Relaxed structures from a DFT study of the aqueous cleavage of the Ge-Si bond of Ge(GeH3)2(OH)-SiH3 (a cluster model of SiGe) by HF2⁻; 3 further explicit waters

They can include metastable forms and fragments. Learned potentials proposed many of the starting structures.

The reactants' complex (2 F, 3 Ge, 17 H, 4 O and 1 Si atoms, charge -1, singlet), relaxed in B3LYP-D4 in a continuum of water:
27
pbc="F F F"
O -0.186 0.427 -0.286
Ge 0.857 0.602 1.231
Ge -0.342 2.091 2.758
Ge 1.07 -1.664 2.13
Si 2.887 1.515 0.347
F -1.365 -1.02 -3.717
F -2.942 -1.881 -2.3
O -2.411 -1.069 0.201
O -0.944 1.528 -2.72
O 0.859 -1.412 -2.12
H -1.013 -0.083 -0.085
H 0.468 2.286 4.056
H -0.572 3.47 2.105
H -1.712 1.48 3.116
H 1.752 -1.643 3.513
H -0.335 -2.284 2.281
H 1.898 -2.555 1.181
H 2.611 2.8 -0.346
H 3.844 1.76 1.457
H 3.498 0.567 -0.62
H -2.07 -1.823 0.706
H -2.626 -1.427 -0.693
H -2.186 -1.468 -2.997
H -1.118 0.671 -3.161
H -0.63 1.259 -1.828
H 0.139 -1.352 -2.781
H 0.57 -0.773 -1.43

The products' complex (2 F, 3 Ge, 17 H, 4 O and 1 Si atoms, charge -1, singlet), relaxed in B3LYP-D4 in a continuum of water:
27
pbc="F F F"
O -0.724 0.791 -0.41
Ge 0.824 0.75 -1.314
Ge 0.283 0.279 -3.651
Ge 2.66 -0.318 -0.092
Si -1.842 -2.247 -0.549
F 1.299 2.53 -1.275
F -0.346 1.028 2.155
O -2.892 0.716 2.742
O 0.384 -1.421 2.784
O 1.098 3.185 1.553
H -0.584 0.851 0.575
H 0.16 -1.244 -3.826
H 1.416 0.819 -4.54
H -1.048 0.963 -4.007
H 2.906 0.431 1.228
H 2.293 -1.785 0.188
H 3.92 -0.257 -0.975
H -0.364 -2.28 -0.465
H -2.344 -3.647 -0.597
H -2.417 -1.581 0.643
H 0.135 -0.496 2.526
H -1.931 0.849 2.532
H -2.27 -1.553 -1.786
H 0.747 -1.811 1.975
H -3.154 -0.034 2.188
H 0.571 2.388 1.807
H 1.216 3.094 0.592

An intermediate (2 F, 3 Ge, 17 H, 4 O and 1 Si atoms, charge -1, singlet), relaxed in B3LYP-D4 in a continuum of water:
27
pbc="F F F"
O 1.006 0.821 1.428
Ge 1.347 -0.934 1.11
Ge -0.686 -2.292 1.295
Ge 3.072 -1.058 -0.623
Si -0.6 -0.616 -2.343
F 2.254 -1.367 2.638
F -1.085 3.769 -0.566
O 0.642 2.151 -0.89
O -1.526 1.14 2.336
O -2.54 1.379 -0.202
H 0.85 1.738 -0.006
H -0.374 -3.712 0.792
H -1.076 -2.342 2.785
H -1.823 -1.671 0.474
H 3.177 -2.514 -1.105
H 4.407 -0.619 0.008
H 2.711 -0.133 -1.794
H -1.897 -1.356 -2.649
H -0.012 -0.649 -3.75
H 0.172 -1.802 -1.776
H -2.24 2.299 -0.346
H 0.108 0.938 1.841
H 0.196 1.392 -1.377
H -1.87 0.344 2.769
H -1.962 1.161 1.445
H -1.945 0.854 -0.791
H -0.306 3.08 -0.704

An intermediate (2 F, 3 Ge, 17 H, 4 O and 1 Si atoms, charge -1, singlet), relaxed in B3LYP-D4 in a continuum of water:
27
pbc="F F F"
O -0.463 -1.18 -0.199
Ge -1.129 1.142 -0.935
Ge -0.013 1.974 1.071
Ge 0.197 0.666 -2.93
Si -3.247 0.049 -0.724
F 2.116 -1.391 -0.084
F -1.74 2.845 -1.515
O 3.299 0.872 -0.554
O 1.955 -1.759 2.461
O -0.769 -1.5 2.562
H 0.534 -1.256 -0.216
H 0.942 0.953 1.707
H 0.783 3.243 0.698
H -1.079 2.372 2.115
H -0.668 0.948 -4.178
H 0.686 -0.792 -2.984
H 1.423 1.604 -2.984
H -3.373 -1.033 -1.734
H -3.392 -0.546 0.63
H -4.355 1.02 -0.934
H -0.687 -1.299 0.751
H 2.751 1.337 -1.203
H 2.824 0.01 -0.39
H 2.3 -2.641 2.661
H 2.069 -1.646 1.47
H 0.208 -1.649 2.627
H -1.172 -2.345 2.811

An intermediate (2 F, 3 Ge, 17 H, 4 O and 1 Si atoms, charge -1, singlet), relaxed in B3LYP-D4 in a continuum of water:
27
pbc="F F F"
O -0.393 -1.225 -0.245
Ge -0.953 0.571 -0.837
Ge 0.032 1.913 0.943
Ge 0.163 0.594 -3.001
Si -3.286 0.108 -0.727
F 2.46 -1.482 0.395
F -1.732 2.499 -1.493
O 3.302 0.903 -0.736
O 1.763 -1.639 2.677
O -0.848 -1.543 2.309
H 0.577 -1.297 -0.235
H 0.949 1.114 1.897
H 0.874 3.067 0.35
H -1.078 2.561 1.805
H -0.866 0.653 -4.154
H 1.048 -0.655 -3.232
H 1.071 1.838 -3.135
H -3.917 0.277 -2.064
H -3.582 -1.278 -0.266
H -3.956 1.044 0.215
H -0.748 -1.445 1.305
H 2.521 1.408 -1.007
H 2.942 0.096 -0.316
H 2.031 -2.486 3.066
H 2.178 -1.56 1.401
H 0.755 -1.651 2.639
H -1.307 -2.385 2.445
